Relaxed point defects in Ca4Zr3O10 (Pbca)

Each is one defect in a periodic cell, named by the atoms that it adds and removes. Nearby atoms may have rearranged, and its site needn't be the most stable one. Unless it was free, the lattice is the bulk crystal's, which may come from another functional.

One interstitial Ca atom (Ca65O160Zr48, charge +2), loosely relaxed in r2SCAN:
273
Lattice="0 11.5823 0 -11.2293 5.7911 0 0 0 27.8279" pbc="T T T"
O -1.68 4.608 0.43
O -1.115 7.507 0.432
O -6.73 13.303 0.419
O -1.133 1.707 0.457
O -7.293 4.608 0.458
O -6.745 7.504 0.48
O -7.287 10.397 0.461
O -1.674 10.398 0.451
Ca -5.675 3.213 1.9
Ca -0.067 3.194 1.927
Ca -8.347 6.091 1.942
Ca -2.752 6.075 1.901
Ca -5.664 8.998 1.933
Ca -0.044 8.996 1.911
O -4.998 11.368 1.943
Ca -8.366 11.861 1.934
Ca -2.72 11.886 1.94
O -3.413 2.67 1.979
O -10.606 5.566 1.982
O -5.042 5.575 2.023
O -3.398 8.424 1.972
O -9.009 8.465 2.022
O -10.626 11.323 1.979
O -9.01 14.235 1.966
O -1.05 7.583 3.533
O -1.659 10.458 3.535
O -6.679 13.378 3.525
O -1.08 1.79 3.573
O -7.343 4.698 3.609
O -1.726 4.698 3.551
O -6.668 7.633 3.638
O -7.296 10.46 3.606
Zr -2.74 8.686 3.941
Zr -5.574 11.639 3.923
Zr -8.414 14.45 3.949
Zr -2.815 2.921 3.98
Zr -11.207 5.801 3.977
Zr -5.615 5.804 4.013
Zr -8.448 8.69 4.001
Zr -11.224 11.58 3.983
O -4.381 9.969 4.29
O -9.522 12.755 4.357
O -3.917 12.806 4.431
O -10.082 15.665 4.439
O -4.494 4.13 4.489
O -9.496 6.967 4.463
O -3.962 7.049 4.483
O -10.102 9.881 4.478
Ca -5.512 8.609 5.554
Ca -8.314 11.365 5.718
Ca -0.096 2.557 5.774
Ca -8.469 5.299 5.754
Ca -2.763 5.491 5.777
Ca -0.057 8.401 5.797
Ca -2.757 11.279 5.788
Ca -5.613 14.114 5.818
O -0.566 6.114 5.949
O -6.085 11.773 5.95
O -2.282 3.167 5.955
O -2.298 8.956 5.967
O -0.528 11.819 5.974
O -7.863 14.616 5.964
O -6.211 6.045 6.055
O -7.892 9.019 6.077
Ca -7.12 7.441 7.443
O -5.011 3.063 7.941
O -8.884 6.098 7.881
O -5.201 8.788 7.874
O -11.077 8.994 7.915
O -8.991 11.59 7.925
O -3.361 11.799 7.921
O -10.65 14.715 7.915
O -3.242 5.983 7.953
Ca -2.772 2.554 8.08
Ca -5.387 5.259 8.141
Ca -0.103 5.536 8.069
Ca -2.908 8.339 8.074
Ca -5.578 11.215 8.091
Ca -8.448 14.109 8.093
Ca -11.152 17.071 8.091
Ca -8.956 9.28 8.171
O -1.702 9.826 9.432
O -6.762 12.751 9.382
O -1.118 1.125 9.493
O -7.311 4.044 9.454
O -6.599 6.836 9.541
O -7.277 9.857 9.532
O -1.089 6.942 9.562
O -1.806 4.003 9.673
Zr -8.416 5.806 9.911
Zr -0.02 8.698 9.899
Zr -2.803 11.543 9.899
Zr -5.63 14.42 9.934
Zr -0.108 2.86 9.985
Zr -2.8 5.79 9.99
Zr -5.61 8.671 9.999
Zr -8.391 11.643 10.013
O -4.537 4.637 10.341
O -9.523 7.59 10.265
O -10.082 10.382 10.276
O -4.526 10.413 10.311
O -9.498 13.351 10.325
O -10.138 16.264 10.305
O -3.878 7.569 10.362
O -3.939 13.281 10.379
Ca -2.904 3.184 11.945
O -7.855 5.559 11.911
O -6.245 8.407 11.932
O -0.562 8.465 11.918
Ca -8.519 8.967 11.936
O -7.791 11.329 11.933
O -2.222 11.3 11.917
Ca -11.172 11.884 11.946
O -6.243 14.195 11.915
O -0.637 2.609 11.955
O -2.199 5.563 11.966
Ca -11.182 6.04 11.98
Ca -5.581 6.047 11.956
Ca -2.842 8.956 12
Ca -5.49 11.861 11.988
Ca -8.502 14.798 11.972
O -4.49 4.581 13.445
O -9.562 7.492 13.44
O -10.102 10.38 13.416
O -9.55 13.273 13.442
O -3.953 13.264 13.448
O -3.945 7.487 13.47
O -4.483 10.368 13.454
O -10.102 16.177 13.464
Zr -0.002 2.881 13.949
Zr -8.437 5.789 13.936
Zr -5.616 8.662 13.948
Zr -2.805 11.562 13.933
Zr -11.22 14.453 13.94
Zr -5.623 14.455 13.931
Zr -2.824 5.768 13.952
Zr -8.432 11.557 13.95
O -7.322 4.034 14.336
O -1.111 1.132 14.368
O -1.694 4.038 14.391
O -6.733 6.928 14.373
O -1.12 6.936 14.368
O -7.312 9.829 14.377
O -1.697 9.818 14.358
O -6.739 12.723 14.38
Ca -2.748 2.586 15.931
O -5.023 3.126 15.905
Ca -5.697 5.483 15.929
Ca -0.09 5.485 15.933
O -9.033 6.027 15.912
O -3.425 6.022 15.925
Ca -8.351 8.38 15.934
Ca -2.742 8.378 15.921
O -10.62 8.923 15.915
O -5.018 8.912 15.917
Ca -5.688 11.273 15.927
Ca -0.073 11.27 15.925
O -9.043 11.809 15.911
O -3.414 11.807 15.908
Ca -8.349 14.17 15.916
O -10.62 14.707 15.915
O -1.108 1.139 17.479
O -7.324 4.036 17.471
O -1.709 4.034 17.485
O -6.725 6.931 17.485
O -1.113 6.931 17.485
O -7.324 9.826 17.485
O -1.707 9.824 17.477
O -6.728 12.722 17.48
Zr -5.621 2.904 17.935
Zr -0.004 2.903 17.94
Zr -8.429 5.799 17.938
Zr -2.817 5.8 17.945
Zr -5.619 8.694 17.943
Zr -0.002 8.693 17.937
Zr -8.431 11.59 17.94
Zr -2.812 11.588 17.933
O -4.51 10.413 18.35
O -3.922 13.308 18.341
O -4.511 4.618 18.357
O -9.536 7.516 18.357
O -3.926 7.515 18.367
O -10.123 10.409 18.363
O -9.541 13.303 18.362
O -10.123 16.201 18.356
Ca -0.041 0.327 19.738
Ca -2.777 3.22 19.735
Ca -5.655 6.12 19.741
Ca -0.04 6.121 19.741
Ca -8.393 9.018 19.74
Ca -2.775 9.017 19.739
Ca -5.653 11.911 19.736
Ca -8.392 14.806 19.736
O -0.566 2.629 19.903
O -7.864 5.526 19.902
O -2.25 5.525 19.907
O -6.183 8.424 19.906
O -0.566 8.427 19.903
O -7.863 11.322 19.901
O -2.253 11.323 19.9
O -6.18 14.215 19.899
O -3.374 2.64 21.835
O -10.67 5.537 21.837
O -5.057 5.537 21.843
O -8.984 8.425 21.84
O -3.372 8.426 21.835
O -10.664 11.318 21.834
O -5.054 11.32 21.83
O -8.988 14.224 21.833
Ca -5.584 3.231 21.997
Ca -8.458 6.123 22.001
Ca -2.845 6.123 22.002
Ca -11.197 9.017 22
Ca -5.582 9.018 22.003
Ca -8.456 11.918 22
Ca -2.844 11.916 22.001
Ca -11.197 14.813 22.001
O -1.115 1.73 23.385
O -7.312 4.627 23.382
O -1.696 4.622 23.378
O -6.723 7.524 23.397
O -1.114 7.517 23.376
O -7.314 10.414 23.383
O -1.698 10.417 23.386
O -6.732 13.311 23.37
Zr -0.001 0.015 23.802
Zr -2.811 2.911 23.799
Zr -5.616 5.803 23.807
Zr -0.002 5.805 23.797
Zr -8.423 8.699 23.802
Zr -2.808 8.699 23.798
Zr -5.618 11.599 23.793
Zr -8.424 14.494 23.796
O -4.514 9.83 24.249
O -3.911 12.724 24.248
O -4.517 4.039 24.264
O -9.524 6.934 24.26
O -3.912 6.935 24.264
O -10.126 9.83 24.261
O -9.525 12.727 24.251
O -10.132 15.62 24.255
O -2.211 3.138 25.822
Ca -8.492 5.496 25.817
Ca -2.868 5.494 25.822
O -6.219 6.038 25.838
O -0.595 6.024 25.82
Ca -11.166 8.395 25.816
Ca -5.547 8.394 25.802
O -7.82 8.925 25.836
O -2.204 8.923 25.82
Ca -8.495 11.282 25.804
Ca -2.87 11.285 25.804
O -6.227 11.821 25.809
O -0.597 11.828 25.827
Ca -11.164 14.176 25.816
Ca -5.546 14.18 25.823
O -7.816 14.726 25.816
O -3.919 12.737 27.346
O -4.516 4.045 27.406
O -9.523 6.943 27.39
O -3.907 6.927 27.392
O -10.12 9.824 27.386
O -4.504 9.83 27.365
O -9.523 12.725 27.37
O -10.12 15.625 27.375
Zr -2.808 2.886 27.8
Zr -11.225 5.788 27.802
Zr -5.623 5.798 27.809
Zr -8.414 8.686 27.808
Zr -2.799 8.685 27.798
Zr -11.226 11.577 27.803
Zr -5.615 11.578 27.781
Zr -8.412 14.468 27.789

One interstitial Zr atom (Ca64O160Zr49, charge +4), loosely relaxed in r2SCAN:
273
Lattice="0 11.5823 0 -11.2293 5.7911 0 0 0 27.8279" pbc="T T T"
O -7.281 4.569 0.432
O -6.766 13.256 0.438
O -1.152 1.657 0.497
O -1.668 4.564 0.499
O -6.756 7.465 0.472
O -1.149 7.451 0.466
O -7.284 10.355 0.48
O -1.653 10.354 0.455
Ca -5.685 3.163 1.844
Ca -8.325 6.085 1.847
Ca -2.792 11.847 1.828
Ca -0.065 3.178 1.895
Ca -2.763 6.107 1.898
O -3.4 8.495 1.948
Ca -0.055 8.928 1.85
Ca -5.683 8.97 1.92
Ca -8.355 11.888 1.903
O -3.377 2.654 2.033
O -5.026 5.509 1.992
O -10.605 5.56 1.995
O -9.054 8.431 2.022
O -10.626 11.312 2.049
O -5.036 11.344 1.985
O -9.031 14.235 1.994
O -7.381 4.702 3.546
O -1.783 4.767 3.638
O -6.801 7.551 3.556
O -1.118 7.564 3.608
O -7.39 10.502 3.599
O -1.742 10.54 3.568
O -6.694 13.404 3.556
O -1.004 1.884 3.704
Zr -2.846 8.756 3.922
Zr -11.221 17.316 3.888
Zr -2.84 2.941 3.954
Zr -5.68 5.786 3.961
Zr -8.419 8.718 3.987
Zr -11.221 11.594 3.989
Zr -5.607 11.624 3.978
Zr -8.418 14.479 3.985
O -4.063 7.117 4.293
O -4.493 9.934 4.43
O -9.563 12.779 4.471
O -3.928 12.857 4.515
O -10.108 15.728 4.482
O -4.412 4.176 4.565
O -9.679 7.079 4.627
O -10.292 9.752 4.592
Ca -2.887 5.79 5.545
Zr -0.025 2.372 5.696
Ca -0.086 8.436 5.725
Ca -8.359 5.495 5.809
Ca -5.653 8.391 5.798
Ca -2.835 11.236 5.819
Ca -8.303 11.279 5.787
Ca -5.66 14.169 5.802
O -2.302 8.904 5.94
O -6.12 11.849 5.95
O -7.848 14.787 5.949
O -0.584 0.4 5.995
O -1.967 3.115 6.012
O -6.129 6.068 5.969
O -7.872 8.962 5.972
O -0.523 6.134 6.076
Ca -1.278 4.607 7.484
O -10.828 8.768 7.604
O -5.126 3.086 7.944
O -3.201 5.871 7.851
O -8.995 5.984 7.91
O -5.029 8.903 7.909
O -3.397 11.749 7.932
O -8.57 11.93 7.887
O -10.665 14.521 7.917
Ca -2.993 2.351 8.149
Ca -5.495 5.436 8.073
Ca -8.48 8.343 8.07
Ca -2.821 8.318 8.091
Ca -5.626 11.236 8.081
Ca -8.33 14.254 8.077
Ca -11.196 17.016 8.104
Ca -10.682 12.236 8.181
O -1.12 1.153 9.421
O -6.728 6.94 9.393
O -7.289 9.808 9.436
O -1.652 9.863 9.373
O -1.797 3.926 9.514
O -7.295 4.056 9.54
O -1.155 6.972 9.513
O -6.615 12.685 9.656
Zr -0.023 2.863 9.938
Zr -8.383 5.789 9.896
Zr -5.608 8.635 9.88
Zr -8.301 11.529 9.942
Zr -2.801 11.51 9.941
Zr -2.805 5.77 10.003
Zr -0.033 8.757 10.021
O -10.176 10.479 10.031
Zr -5.601 14.463 9.977
O -9.498 7.594 10.249
O -3.884 7.508 10.288
O -9.579 13.264 10.254
O -3.862 13.323 10.329
O -10.149 16.25 10.32
O -4.526 4.663 10.358
O -4.49 10.387 10.363
O -0.551 2.648 11.863
O -2.153 5.493 11.916
O -7.857 5.561 11.905
O -6.179 8.387 11.894
O -0.633 8.415 11.926
O -7.824 11.262 11.912
O -2.171 11.278 11.903
Ca -11.106 11.847 11.885
O -6.211 14.238 11.947
Ca -2.848 3.139 11.978
Ca -5.574 6.036 12.009
Ca -11.146 6.068 12.013
Ca -8.432 8.892 11.998
Ca -2.93 8.944 11.991
Ca -5.544 11.849 11.952
Ca -8.468 14.753 11.959
O -3.936 7.439 13.438
O -9.559 7.451 13.435
O -10.086 10.347 13.377
O -4.465 10.343 13.434
O -9.558 13.237 13.392
O -3.936 13.238 13.432
O -10.087 16.129 13.436
O -4.46 4.557 13.455
Zr -8.426 5.739 13.94
Zr -2.794 5.743 13.941
Zr -5.606 8.643 13.924
Zr -11.2 8.666 13.939
Zr -8.429 11.537 13.931
Zr -2.798 11.537 13.923
Zr -11.217 14.42 13.949
Zr -5.595 14.43 13.941
O -1.087 1.113 14.293
O -7.306 4.006 14.344
O -1.689 3.993 14.341
O -6.717 6.893 14.334
O -7.324 9.775 14.321
O -6.723 12.683 14.34
O -1.108 6.909 14.379
O -1.681 9.8 14.361
Ca -2.731 2.573 15.92
O -5.005 3.102 15.912
Ca -5.673 5.466 15.918
Ca -0.073 5.477 15.947
O -9.028 6.004 15.903
O -3.397 5.99 15.904
Ca -8.336 8.352 15.924
Ca -2.732 8.358 15.922
O -10.609 8.911 15.889
O -5.011 8.895 15.894
Ca -5.67 11.261 15.918
Ca -0.073 11.254 15.904
O -9.028 11.788 15.891
O -3.391 11.796 15.891
Ca -8.332 14.148 15.927
O -10.606 14.682 15.903
O -1.096 1.128 17.454
O -7.31 4.018 17.472
O -1.693 4.019 17.468
O -6.715 6.915 17.466
O -1.102 6.917 17.486
O -7.311 9.81 17.465
O -1.691 9.81 17.469
O -6.716 12.706 17.466
Zr -8.417 5.78 17.927
Zr -2.804 5.781 17.935
Zr -11.221 8.677 17.928
Zr -5.607 8.679 17.923
Zr -8.417 11.571 17.925
Zr -2.798 11.574 17.923
Zr -11.219 14.472 17.931
Zr -5.606 14.469 17.935
O -9.527 7.499 18.339
O -3.914 7.497 18.34
O -10.116 10.396 18.334
O -4.495 10.395 18.328
O -9.526 13.287 18.341
O -3.912 13.286 18.343
O -4.496 4.599 18.353
O -10.107 16.182 18.351
Ca -0.028 0.31 19.719
Ca -2.765 3.206 19.722
Ca -5.647 6.107 19.722
Ca -0.031 6.105 19.722
Ca -8.379 8.997 19.721
Ca -2.763 8.999 19.716
Ca -5.647 11.888 19.717
Ca -8.381 14.79 19.722
O -0.553 2.615 19.889
O -7.856 5.516 19.895
O -2.24 5.507 19.899
O -6.167 8.412 19.891
O -0.552 8.41 19.896
O -7.86 11.3 19.89
O -2.239 11.305 19.889
O -6.172 14.19 19.898
O -3.36 2.636 21.837
O -10.666 5.535 21.831
O -5.057 5.528 21.833
O -8.971 8.426 21.835
O -3.359 8.424 21.825
O -10.67 11.315 21.834
O -5.056 11.322 21.83
O -8.98 14.214 21.83
Ca -5.58 3.218 21.983
Ca -8.449 6.117 21.985
Ca -2.839 6.115 21.986
Ca -11.189 9.007 21.982
Ca -5.576 9.01 21.984
Ca -8.452 11.906 21.981
Ca -2.839 11.907 21.978
Ca -11.195 14.804 21.984
O -1.098 1.742 23.4
O -7.319 4.634 23.404
O -1.708 4.636 23.413
O -6.71 7.534 23.413
O -1.098 7.527 23.402
O -7.318 10.426 23.404
O -1.702 10.426 23.385
O -6.716 13.322 23.399
Zr -2.808 2.901 23.79
Zr -11.225 5.8 23.784
Zr -5.608 5.798 23.79
Zr -8.42 8.697 23.792
Zr -2.805 8.699 23.781
Zr -11.225 11.589 23.787
Zr -5.612 11.594 23.786
Zr -8.426 14.488 23.786
O -4.5 4.045 24.271
O -9.53 6.942 24.262
O -3.911 6.941 24.253
O -10.117 9.837 24.26
O -4.503 9.837 24.254
O -9.533 12.732 24.265
O -3.914 12.733 24.267
O -10.125 15.627 24.257
O -2.198 3.125 25.84
Ca -8.471 5.489 25.785
Ca -2.866 5.491 25.768
O -6.201 6.018 25.829
O -0.588 6.004 25.842
Ca -11.151 8.386 25.773
Ca -5.564 8.385 25.773
O -7.84 8.916 25.842
O -2.193 8.921 25.811
Ca -8.488 11.283 25.788
Ca -2.882 11.277 25.784
O -6.212 11.812 25.824
O -0.604 11.824 25.827
Ca -11.158 14.161 25.776
Ca -5.568 14.176 25.789
O -7.843 14.701 25.825
O -4.524 3.984 27.417
O -9.51 6.895 27.404
O -3.89 6.893 27.395
O -10.155 9.78 27.426
O -4.516 9.803 27.369
O -9.523 12.678 27.423
O -3.889 12.684 27.439
O -10.159 15.574 27.412
Zr -2.791 2.88 27.781
Zr -5.605 5.771 27.79
Zr -0.009 5.759 27.798
Zr -8.425 8.67 27.806
Zr -2.805 8.666 27.762
Zr -5.628 11.552 27.785
Zr -0.007 11.561 27.766
Zr -8.43 14.457 27.792

One interstitial Zr atom (Ca64O160Zr49, charge +3, atomic moments summing to 0.7 μB), loosely relaxed in r2SCAN:
273
Lattice="0 11.5823 0 -11.2293 5.7911 0 0 0 27.8279" pbc="T T T"
O -7.291 4.586 0.429
O -1.668 10.377 0.443
O -6.758 13.272 0.434
O -1.148 1.682 0.476
O -1.673 4.584 0.489
O -6.752 7.48 0.466
O -1.137 7.478 0.473
O -7.286 10.375 0.469
Ca -5.696 3.179 1.869
Ca -0.057 3.191 1.883
Ca -8.344 6.092 1.869
Ca -2.76 6.109 1.915
O -3.407 8.484 1.947
Ca -5.687 8.979 1.931
Ca -0.064 8.977 1.902
Ca -8.356 11.891 1.915
Ca -2.769 11.863 1.863
O -3.401 2.663 2.014
O -5.023 5.52 1.982
O -10.621 5.571 1.996
O -9.039 8.444 2.02
O -10.629 11.318 2.045
O -5.021 11.345 1.975
O -9.035 14.24 1.989
O -7.368 4.695 3.538
O -1.041 1.873 3.628
O -1.776 4.755 3.638
O -6.771 7.563 3.553
O -1.111 7.563 3.607
O -7.38 10.505 3.588
O -1.723 10.507 3.56
O -6.699 13.395 3.552
Zr -11.219 5.792 3.95
Zr -2.839 8.75 3.925
Zr -2.851 2.936 3.954
Zr -5.674 5.794 3.955
Zr -8.418 8.704 4.011
Zr -11.221 11.592 3.997
Zr -5.61 11.615 3.969
Zr -8.427 14.484 3.986
O -4.032 7.084 4.301
O -4.503 9.914 4.412
O -4.441 4.16 4.53
O -9.559 12.778 4.46
O -3.917 12.83 4.486
O -10.097 15.722 4.472
O -9.585 7.052 4.604
O -10.276 9.762 4.579
Zr -0.09 2.348 5.606
Ca -2.89 5.724 5.576
Ca -0.095 8.456 5.72
Ca -8.346 5.48 5.808
Ca -5.633 8.384 5.8
Ca -2.856 11.212 5.832
Ca -8.297 11.29 5.778
Ca -5.656 14.162 5.794
O -2.318 8.894 5.946
O -6.106 11.851 5.947
O -7.839 14.775 5.947
O -0.65 0.335 6.024
O -2.074 3.134 6.019
O -6.114 6.063 5.972
O -7.829 8.991 5.975
O -0.521 6.14 6.077
Ca -1.19 4.529 7.451
O -10.845 8.657 7.684
O -5.146 3.081 7.947
O -8.959 5.949 7.92
O -3.184 5.859 7.862
O -5.018 8.901 7.912
O -3.417 11.755 7.944
O -8.575 11.939 7.88
O -10.67 14.531 7.918
Ca -8.514 8.321 8.035
Ca -3.004 2.36 8.148
Ca -5.491 5.429 8.078
Ca -2.815 8.306 8.095
Ca -5.639 11.226 8.077
Ca -8.335 14.267 8.077
Ca -11.187 17.07 8.106
Ca -10.692 12.259 8.174
O -6.71 6.92 9.407
O -7.305 9.793 9.424
O -1.659 9.859 9.375
O -1.13 1.131 9.477
O -1.795 3.919 9.515
O -1.152 6.977 9.531
O -7.305 4.036 9.569
O -6.611 12.669 9.661
Zr -0.008 2.851 9.896
Zr -8.374 5.788 9.909
Zr -5.615 8.631 9.875
Zr -8.308 11.523 9.929
Zr -2.811 11.506 9.941
Zr -2.796 5.755 9.982
Zr -0.031 8.774 10.02
O -10.177 10.479 10.034
Zr -5.605 14.455 9.984
O -3.895 7.494 10.293
O -9.486 7.575 10.269
O -9.582 13.265 10.253
O -3.87 13.317 10.339
O -10.142 16.251 10.337
O -4.523 4.652 10.353
O -4.499 10.375 10.375
O -0.534 2.648 11.867
O -2.154 5.492 11.916
O -7.838 5.552 11.918
O -6.188 8.389 11.898
O -0.632 8.421 11.928
O -7.83 11.261 11.907
O -2.179 11.269 11.91
Ca -5.549 11.846 11.948
Ca -11.11 11.852 11.871
Ca -8.469 14.754 11.946
Ca -2.825 3.134 11.955
Ca -5.558 6.043 11.99
Ca -11.154 6.082 11.996
Ca -8.444 8.896 11.986
Ca -2.933 8.938 11.98
O -6.216 14.227 11.954
O -3.935 7.447 13.443
O -4.472 10.349 13.444
O -10.091 10.361 13.386
O -9.553 13.248 13.396
O -3.927 13.247 13.436
O -10.09 16.14 13.442
O -4.466 4.568 13.46
O -9.547 7.46 13.45
Zr -8.421 5.74 13.936
Zr -2.791 5.745 13.931
Zr -5.613 8.644 13.92
Zr -11.201 8.67 13.923
Zr -8.429 11.542 13.925
Zr -2.799 11.537 13.918
Zr -11.217 14.426 13.943
Zr -5.591 14.434 13.937
O -1.09 1.118 14.298
O -1.686 3.999 14.345
O -6.718 6.9 14.348
O -7.322 9.785 14.331
O -6.723 12.688 14.345
O -7.3 4.01 14.358
O -1.111 6.917 14.382
O -1.679 9.805 14.372
Ca -2.725 2.57 15.91
O -4.999 3.101 15.914
Ca -5.672 5.464 15.911
Ca -0.074 5.474 15.936
O -9.027 6.001 15.907
O -3.395 5.991 15.904
Ca -8.342 8.351 15.915
Ca -2.732 8.356 15.914
O -10.612 8.911 15.89
O -5.01 8.894 15.896
Ca -5.67 11.259 15.911
Ca -0.072 11.257 15.896
O -9.029 11.792 15.891
O -3.393 11.797 15.894
Ca -8.329 14.149 15.924
O -10.604 14.686 15.904
O -1.095 1.125 17.456
O -7.31 4.016 17.478
O -1.695 4.017 17.469
O -6.712 6.912 17.47
O -1.099 6.915 17.487
O -7.314 9.807 17.467
O -1.694 9.807 17.472
O -6.714 12.704 17.467
Zr -8.417 5.78 17.925
Zr -2.803 5.78 17.931
Zr -11.22 8.677 17.922
Zr -5.608 8.678 17.92
Zr -8.417 11.571 17.922
Zr -2.799 11.573 17.921
Zr -11.218 14.472 17.928
Zr -5.604 14.468 17.933
O -9.526 7.5 18.34
O -3.915 7.496 18.343
O -10.116 10.397 18.336
O -4.495 10.394 18.332
O -9.524 13.288 18.343
O -4.495 4.599 18.357
O -3.912 13.284 18.352
O -10.107 16.181 18.355
Ca -0.029 0.312 19.721
Ca -2.763 3.207 19.723
Ca -5.647 6.108 19.723
Ca -0.03 6.106 19.724
Ca -8.38 8.998 19.722
Ca -2.763 8.998 19.718
Ca -5.648 11.888 19.719
Ca -8.381 14.791 19.724
O -0.551 2.617 19.888
O -7.857 5.517 19.896
O -2.239 5.51 19.898
O -6.168 8.414 19.891
O -0.551 8.41 19.895
O -7.862 11.302 19.889
O -2.239 11.305 19.89
O -6.172 14.191 19.898
O -3.358 2.636 21.835
O -10.668 5.536 21.831
O -5.056 5.527 21.831
O -8.973 8.427 21.834
O -3.359 8.423 21.824
O -10.67 11.314 21.836
O -5.055 11.321 21.829
O -8.981 14.211 21.829
Ca -5.577 3.218 21.986
Ca -8.453 6.118 21.988
Ca -2.84 6.115 21.988
Ca -11.19 9.007 21.985
Ca -5.575 9.01 21.987
Ca -8.454 11.905 21.985
Ca -2.839 11.907 21.982
Ca -11.193 14.806 21.987
O -1.101 1.738 23.394
O -7.317 4.63 23.393
O -1.707 4.634 23.407
O -6.714 7.531 23.404
O -1.1 7.523 23.393
O -7.316 10.421 23.395
O -1.699 10.422 23.382
O -6.718 13.318 23.391
Zr -2.808 2.901 23.795
Zr -11.226 5.801 23.792
Zr -5.61 5.798 23.792
Zr -8.422 8.697 23.796
Zr -2.805 8.698 23.785
Zr -11.226 11.589 23.793
Zr -5.612 11.592 23.79
Zr -8.424 14.487 23.789
O -3.909 6.936 24.248
O -4.508 9.83 24.248
O -4.507 4.04 24.262
O -9.524 6.936 24.257
O -10.123 9.832 24.261
O -9.529 12.727 24.26
O -3.91 12.727 24.261
O -10.127 15.622 24.251
O -2.201 3.132 25.835
Ca -8.479 5.49 25.799
Ca -2.868 5.492 25.779
O -6.208 6.025 25.824
O -0.59 6.015 25.842
Ca -11.155 8.387 25.794
Ca -5.563 8.388 25.783
O -7.839 8.924 25.839
O -2.193 8.92 25.81
Ca -8.489 11.285 25.799
Ca -2.874 11.28 25.8
O -6.214 11.816 25.819
O -0.598 11.826 25.826
Ca -11.157 14.17 25.787
Ca -5.568 14.177 25.798
O -7.841 14.705 25.823
O -4.525 4.004 27.398
O -9.514 6.913 27.4
O -3.897 6.909 27.383
O -10.151 9.799 27.426
O -4.51 9.817 27.356
O -9.524 12.693 27.41
O -3.896 12.703 27.417
O -10.149 15.594 27.398
Zr -2.801 2.89 27.788
Zr -5.609 5.78 27.792
Zr -0.01 5.78 27.807
Zr -8.423 8.68 27.813
Zr -2.805 8.675 27.77
Zr -5.62 11.562 27.787
Zr -0.002 11.571 27.788
Zr -8.432 14.465 27.797
